Relaxed structures: amorphous Si61Y39 oxynitride with 30% N

A learned potential made each cell by melting and quenching, and DFT then relaxed it at 0 K.

A cell of the glass, with its volume free (N19O44Si25Y15), relaxed in r2SCAN+rVV10:
103
Lattice="10.8951 0 0 0 10.8951 0 0 0 10.8951" pbc="T T T"
O 7.098 1.967 0.132
O 8.533 7.506 0.11
Si 5.939 3.099 0.225
O 2.312 0.057 0.408
Si 9.889 6.649 0.411
N 8.283 10.521 0.442
O 6.541 4.65 0.491
Y 0.76 1.647 0.746
O 2.621 3.222 0.688
O 0.086 3.731 0.806
O 5.516 7.271 1.011
Y 6.091 10.821 0.957
Y 1.182 9.194 1.192
O 9.285 5.497 1.521
Si 5.798 5.753 1.515
O 10.703 7.529 1.494
N 5.203 2.627 1.707
O 4.241 5.135 1.736
Si 3.752 3.507 1.787
Si 9.019 10.713 1.931
O 2.884 8.116 2.046
N 10.72 10.867 1.976
Si 10.382 4.394 2.126
O 7.735 0.796 2.637
O 5.191 9.798 2.667
N 6.702 5.915 2.926
Y 8.711 7.282 2.927
O 9.46 3.255 2.969
O 0.608 5.105 3.007
Y 2.522 6.157 3.031
Si 3.877 8.91 3.121
O 8.883 9.479 3.08
Y 6.92 2.852 3.348
O 3.034 3.62 3.284
N 0.916 1.929 3.807
N 4.454 7.538 4.003
N 2.696 9.844 3.967
Si 6.026 6.945 4.12
Si 10.241 2.427 4.246
Y 0.275 10.577 4.253
Si 2.348 2.584 4.359
Y 7.264 10.347 4.406
O 7.192 8.07 4.483
O 9.477 1.046 4.628
O 9.781 6.778 4.694
O 1.657 7.301 4.698
O 6.265 1.29 4.865
N 3.549 1.522 5.012
N 5.416 3.645 4.983
Si 3.124 10.785 5.277
O 10.027 3.526 5.398
O 6.135 6.141 5.538
Si 0.298 6.97 5.497
Si 5.084 2.123 5.625
O 2.042 3.384 5.768
O 3.51 5.541 5.905
Si 5.154 4.933 5.98
Y 3.538 7.959 6.107
O 4.319 10.111 6.187
O 1.7 10.893 6.182
O 10.754 8.35 6.308
N 0.702 5.566 6.441
O 7.96 10.021 6.469
Si 2.2 4.784 6.611
Y 8.386 7.577 6.62
Si 10.266 4.447 6.699
O 9.024 5.452 6.974
N 4.961 2.06 7.345
O 5.315 7.794 7.374
Y 2.648 1.834 7.605
N 5.435 4.892 7.639
O 10.121 0.529 7.802
Si 8.637 10.496 7.912
O 2.286 7.811 7.958
Y 0.652 9.535 7.982
N 10.41 3.517 8.094
O 2.522 4.156 8.057
Y 5.588 10.408 8.196
Si 5.687 3.308 8.316
Si 5.799 6.482 8.268
O 7.254 3.258 8.621
N 7.441 6.764 8.648
N 9.046 8.956 8.569
O 2.73 10.703 8.611
N 7.531 0.483 8.779
Si 10.468 1.968 8.767
Y 8.606 4.769 9.065
O 1.172 1.92 9.267
O 4.879 6.544 9.608
Si 2.344 7.734 9.601
Si 7.873 8.186 9.605
O 4.976 3.19 9.814
Y 1.375 4.45 9.953
O 10.411 5.863 10.028
O 1.009 8.677 9.963
N 6.363 8.955 9.985
O 4.728 0.317 10.145
Si 3.293 10.459 10.119
N 9.699 1.767 10.223
Si 8.246 0.959 10.264
N 3.612 8.753 10.257
O 2.239 6.338 10.36
Si 5.109 7.925 10.458

A cell of the glass, with its volume free (N18O43Si23Y16), relaxed in r2SCAN+rVV10:
100
Lattice="10.8817 0 0 0 10.8817 0 0 0 10.8817" pbc="T T T"
Y 8.992 7.129 0.039
O 2.543 6.872 0.32
O 4.579 0.082 0.485
O 9.158 0.526 0.781
Si 5.337 4.32 0.79
Si 9.986 9.913 0.759
O 6.88 4.884 0.919
Y 6.709 1.052 1.167
O 5.31 2.802 1.388
Y 0.238 4.103 1.47
O 9.218 8.687 1.539
Si 3.061 6.175 1.75
N 0.455 10.186 1.652
N 4.28 5.055 1.859
N 9.315 5.551 1.915
Si 4.002 0.299 1.981
O 2.82 1.502 2.034
N 8.408 2.777 1.979
Si 8.005 4.383 2.013
Si 9.444 1.47 2.188
N 2.867 9.94 2.217
N 0.22 1.94 2.331
Si 1.487 0.37 2.442
O 1.659 5.646 2.369
O 3.72 7.472 2.536
N 5.267 0.493 3.069
Y 3.898 3.203 3.273
N 8.924 0.398 3.425
Si 2.961 8.726 3.411
Y 10.445 9.101 3.404
N 7.508 5.042 3.601
Si 9.049 5.904 3.601
O 6.552 8.779 3.556
O 1.547 8.053 3.872
Si 0.695 2.085 4.027
O 1.703 3.402 3.968
Si 5.513 9.985 4.024
Y 5.476 6.861 4.08
O 8.965 7.438 4.064
N 1.321 0.462 4.171
O 10.163 5.117 4.538
Y 1.399 5.785 4.541
N 4.149 9.055 4.546
O 3.633 5.529 4.593
Si 8.824 1.348 4.831
Si 7.114 4.089 4.982
O 5.513 4.362 5.049
N 7.572 2.487 5.135
N 10.334 2.162 5.192
Y 7.949 8.958 5.534
O 6.193 10.381 5.475
O 10.297 9.056 5.585
O 3.761 2.957 5.831
Si 4.004 4.631 5.975
O 8.693 0.259 6.105
O 7.794 4.929 6.221
O 6.237 7.586 6.183
Y 0.327 0.173 6.293
Y 9.685 3.837 6.487
O 2.409 5.049 6.553
O 0.638 6.756 6.616
Y 6.634 1.204 6.801
O 3.197 7.603 6.8
Y 4.593 9.205 6.819
Si 10.582 8.116 6.92
O 4.424 0.664 7.026
O 1.856 1.493 7.134
Si 3.403 1.924 7.115
O 9.058 7.596 7.247
Si 2.168 6.516 7.281
O 4.77 5.077 7.43
Y 7.22 6.37 7.755
N 0.7 9.147 7.759
O 8.505 2.267 7.927
O 7.055 10.086 8.094
O 6.223 3.233 8.205
O 0.153 4.024 8.189
N 3.534 2.824 8.544
O 10.767 0.671 8.642
Si 4.762 3.911 8.647
O 2.236 6.318 8.85
Si 7.688 3.208 9.012
N 8.47 4.725 9.12
Si 0.468 10.036 9.134
Y 1.388 2.378 9.25
O 4.92 8.988 9.217
Y 8.676 0.44 9.358
Si 6.531 9.232 9.439
Si 10.133 4.496 9.504
O 7.225 7.736 9.561
O 1.869 10.49 9.857
N 10.045 9.422 10.045
O 5.023 4.61 10.082
O 7.404 2.145 10.197
Si 1.617 5.807 10.235
N 10.799 5.903 10.259
O 10.391 3.169 10.456
O 7.068 10.17 10.636
O 1.955 4.29 10.711
Y 3.311 9.255 10.75

A cell of the glass, with its volume free (N19O42Si24Y15), relaxed in r2SCAN+rVV10:
100
Lattice="10.7653 0 0 0 10.7653 0 0 0 10.7653" pbc="T T T"
O 2.88 6.513 0.084
O 3.854 1.817 0.188
O 10.505 1.788 0.23
Si 1.805 9.068 0.282
Y 8.346 1.848 0.437
O 0.425 9.916 0.476
N 1.956 4.004 0.581
O 9.626 7.048 0.629
O 6.754 0.459 1.065
Si 0.249 0.597 1.146
Si 3.297 0.562 1.102
O 5.921 6.195 1.089
Si 2.327 5.496 1.305
Y 9.896 4.786 1.405
Y 4.473 7.993 1.378
N 1.778 1.129 1.779
Si 1.714 2.872 1.825
N 2.246 8.386 1.756
O 7.988 8.611 1.845
Si 9.199 7.57 2.126
O 9.904 0.366 2.332
O 3.684 5.479 2.279
N 1.046 5.941 2.339
O 4.16 0.085 2.412
O 8.432 3.217 2.532
O 0.317 3.247 2.551
Si 1.25 7.572 2.823
O 8.71 6.171 2.85
O 10.471 8.207 2.939
O 2.918 3.05 2.98
Y 6.58 10.115 3
O 5.579 8.018 3.172
Y 6.567 6.023 3.451
O 6.669 1.579 3.648
Si 3.696 4.418 3.581
Si 9.831 0.057 3.934
Si 8.12 2.424 3.901
N 5.267 4.049 3.979
Y 2.597 0.794 4.162
O 8.561 9.876 4.204
Y 0.706 4.271 4.419
N 1.771 7.904 4.438
O 9.396 1.573 4.499
Si 5.838 2.646 4.696
N 2.71 5.016 4.762
N 0.462 10.446 4.836
O 1.368 2.32 5.162
N 7.405 3.101 5.302
Si 0.606 8.825 5.315
O 6.337 10.145 5.433
N 3.651 9.813 5.462
Si 2.995 8.267 5.585
N 4.703 1.648 5.657
N 7.378 5.884 5.705
O 10.113 8.082 5.966
O 9.683 3.994 6.201
Si 7.98 4.396 6.224
O 3.688 6.886 6.249
Si 4.985 10.608 6.154
Y 8.111 9.065 6.258
Si 2.709 5.407 6.4
O 0.971 5.437 6.465
Y 0.036 1.54 6.64
O 1.714 8.682 6.71
O 3.488 4.041 7.02
Si 4.017 2.424 7.063
O 8.927 0.163 7.211
Y 5.999 6.111 7.421
Si 10.705 4.539 7.454
O 6.471 8.209 7.614
O 2.739 1.56 7.651
N 7.508 4.171 7.92
N 4.91 10.377 7.888
O 0.681 3.257 8.045
Y 0.304 7.422 8.042
O 2.357 5.951 8.237
O 0.382 0.037 8.356
N 5.008 2.572 8.405
N 9.881 5.613 8.395
Y 2.53 10.167 8.361
O 9.329 8.704 8.455
Si 5.364 8.906 8.56
Si 9.581 10.353 8.607
O 3.998 7.977 8.747
Si 6.517 3.109 8.864
Si 8.486 5.079 9.162
O 7.309 1.767 9.286
Si 3.445 6.506 9.304
Y 2.93 3.353 9.409
N 4.7 5.425 9.351
N 7.324 6.265 9.553
O 1.51 8.372 9.586
Y 5.544 0.65 10.021
O 8.82 10.569 10.005
O 5.905 9.053 10.102
O 6.368 3.821 10.4
O 8.937 4.084 10.381
Si 6.052 5.462 10.416
Y 8.09 8.388 10.367
N 3.155 10.098 10.672

A cell of the glass, with its volume free (N18O43Si23Y16), relaxed in r2SCAN+rVV10:
100
Lattice="11.0176 0 0 0 11.0176 0 0 0 11.0176" pbc="T T T"
O 10.673 7.126 0.29
O 10.058 1.578 0.358
Si 9.452 0.011 0.554
O 1.673 0.515 0.62
O 9.254 4.061 0.806
N 1.745 8.771 0.812
O 2.291 6.046 0.866
O 6.202 9.246 0.913
O 6.325 4.182 1.022
N 7.938 0.137 1.358
O 1.063 3.645 1.621
Y 10.757 5.479 1.618
Si 1.362 10.321 1.642
N 10.592 10.275 1.68
Si 2.197 7.414 1.804
Y 5.051 5.795 1.96
Si 7.147 9.874 2.12
O 3.649 7.481 2.475
Y 7.911 3.77 2.656
N 8.314 8.759 2.744
O 8.774 5.915 2.924
O 1.133 7.03 3.016
N 2.326 10.334 3.019
O 9.93 2.368 3.129
O 6.273 7.185 3.118
Si 9.789 9.631 3.051
O 6.005 10.239 3.242
Si 7.881 7.236 3.446
Y 1.036 2.829 3.522
O 5.974 4.552 3.542
O 7.648 1.959 4.05
Y 4.415 8.77 4.022
O 9.127 10.873 4.009
O 3.133 1.686 4.098
Si 9.182 1.465 4.221
O 3.076 4.198 4.196
N 10.572 8.848 4.259
Si 2.596 0.1 4.455
O 0.153 4.49 4.5
Si 0.871 7.914 4.484
Y 6.003 0.795 4.78
O 2.278 8.5 5.041
Si 3.688 2.943 5.053
Si 6.219 4.296 5.127
O 8.198 7.237 5.079
O 1.234 0.414 5.329
O 7.824 4.285 5.276
O 3.97 10.648 5.285
N 5.317 2.896 5.535
Y 9.58 5.507 5.607
O 9.972 1.591 5.663
O 0.459 6.897 5.743
Y 8.738 9.293 5.843
Y 1.885 5.096 5.866
O 5.239 8.096 5.962
O 5.592 5.388 6.209
O 6.93 10.554 6.177
Si 0.021 0.589 6.465
N 2.871 2.978 6.511
Si 4.761 6.739 6.741
N 3.15 6.503 6.874
N 10.36 10.258 7.158
Y 1.762 8.207 7.404
Y 5.225 9.894 7.413
O 0.723 1.436 7.645
Si 1.882 2.538 7.766
O 0.987 3.966 7.756
Y 4.741 3.496 7.924
N 9.796 5.504 7.953
O 8.696 8.561 8.011
O 5.493 6.931 8.236
O 3.269 9.505 8.241
O 5.078 1.084 8.262
Y 7.982 6.533 8.669
Si 9.725 9.71 8.685
Si 10.844 4.547 8.778
N 2.744 2.209 9.174
N 6.332 4.802 9.34
O 0.078 9.023 9.363
O 10.261 3.184 9.528
N 3.64 5.064 9.546
O 5.993 9.269 9.47
Si 4.139 1.377 9.609
Si 5.062 5.956 9.587
N 1.936 7.355 9.587
N 9.015 10.561 9.969
O 0.872 4.9 10.077
Si 2.282 5.814 10.156
N 7.648 2.445 10.305
O 5.074 2.594 10.281
Y 3.637 9.068 10.293
Y 6.819 0.282 10.385
Si 6.417 3.568 10.521
Si 0.689 8.056 10.527
O 4.331 0.136 10.601
O 7.782 7.437 10.558
Si 9.184 2.839 10.734
Si 6.393 8.181 10.698
Y 1.147 2.394 10.903
N 5.078 7.098 10.87
